Relaxed structures from a DFT study of gaseous MoCl4(NEt2); name: tetrachloro(diethylamido)molybdenum

They can include metastable forms and fragments. An ion may have rearranged or come apart. Learned potentials proposed many of the starting structures.

The neutral form of MoCl4(NEt2) (4 C, 4 Cl, 10 H, 1 Mo and 1 N atoms, doublet), relaxed in ωB97X-D3(BJ):
20
pbc="F F F"
Mo 1.105 0.539 -1.75
Cl 3.312 0.918 -1.497
Cl 1.628 -1.648 -2.361
Cl -0.038 0.678 -3.687
Cl 0.808 2.836 -1.495
C -0.958 -2.06 0.287
C -1.078 -0.699 -0.386
N 0.163 0.08 -0.26
C 0.647 0.49 1.067
C -0.333 1.429 1.757
H -0.092 -2.607 -0.111
H -1.865 -2.648 0.082
H -0.855 -1.968 1.379
H -1.283 -0.823 -1.459
H -1.901 -0.097 0.032
H 0.837 -0.422 1.656
H 1.617 0.989 0.926
H -1.278 0.924 2.006
H -0.547 2.296 1.116
H 0.111 1.793 2.696

The cation of MoCl4(NEt2) (4 C, 4 Cl, 10 H, 1 Mo and 1 N atoms, charge +1, singlet), relaxed in ωB97X-D3(BJ):
20
pbc="F F F"
Mo 1.493 0.014 -1.588
Cl 3.589 0.469 -1.094
Cl 1.945 -2.198 -1.319
Cl 0.886 -0.433 -3.655
Cl 1.189 2.227 -2.006
C -2.204 0.378 -0.249
C -1.067 -0.597 -0.526
N 0.256 0.005 -0.279
C 0.581 0.598 1.033
C 0.4 -0.397 2.171
H -2.265 0.648 0.815
H -3.152 -0.104 -0.527
H -2.095 1.294 -0.849
H -1.109 -1.501 0.107
H -1.089 -0.943 -1.57
H 1.618 0.963 0.989
H -0.063 1.488 1.13
H 1.007 -1.3 2.009
H -0.652 -0.688 2.301
H 0.733 0.078 3.105

The anion of MoCl4(NEt2) (4 C, 4 Cl, 10 H, 1 Mo and 1 N atoms, charge -1, triplet), relaxed in ωB97X-D3(BJ):
20
pbc="F F F"
Mo 1.087 0.537 -1.733
Cl 3.266 -0.271 -1.552
Cl 0.555 -1.453 -2.981
Cl -0.3 1.736 -3.174
Cl 1.872 2.65 -0.887
C -0.43 -2.321 0.262
C -0.939 -0.955 -0.188
N 0.122 0.06 -0.195
C 0.353 0.665 1.123
C -0.622 1.802 1.415
H 0.343 -2.673 -0.436
H -1.255 -3.054 0.271
H 0.002 -2.28 1.275
H -1.36 -1.029 -1.198
H -1.746 -0.602 0.479
H 0.262 -0.13 1.886
H 1.383 1.038 1.163
H -1.669 1.459 1.381
H -0.488 2.6 0.671
H -0.433 2.222 2.418
